Relaxed surfaces of Rh4Ge (Cmmm)

Miller indices refer to the conventional cell with roughly a = 4.0 Å, b = 9.8 Å, c = 3.8 Å. A slab's termination, or an adsorbate's site, needn't be the most stable one. Unless it was free, the lattice is the bulk crystal's, which may come from another functional.

A (010) slab with Ge2 beyond the crystal's formula (Ge4Rh8, net moment 2.6 μB), relaxed in r2SCAN:
12
Lattice="3.8855 0 0 0 3.9464 0 0 0 25.8929" pbc="T T F"
Ge 1.943 0 7.659
Rh 0 0 9.042
Rh 1.943 1.973 9.021
Ge 0 1.973 10.462
Rh 0 0 11.976
Rh 1.943 1.973 12.063
Rh 1.943 0 13.83
Rh 0 1.973 13.917
Ge 0 0 15.431
Rh 1.943 0 16.872
Rh 0 1.973 16.851
Ge 1.943 1.973 18.233

A (010) slab with Ge beyond the crystal's formula (Ge3Rh8, net moment 4 μB), relaxed in r2SCAN:
11
Lattice="3.8855 0 0 0 3.9464 0 0 0 24.0879" pbc="T T F"
Ge 0 0 7.205
Rh 0 1.973 8.622
Rh 1.943 0 8.709
Rh 1.943 1.973 10.502
Rh 0 0 10.584
Ge 0 1.973 12.044
Rh 0 0 13.504
Rh 1.943 1.973 13.586
Rh 1.943 0 15.379
Rh 0 1.973 15.466
Ge 0 0 16.883
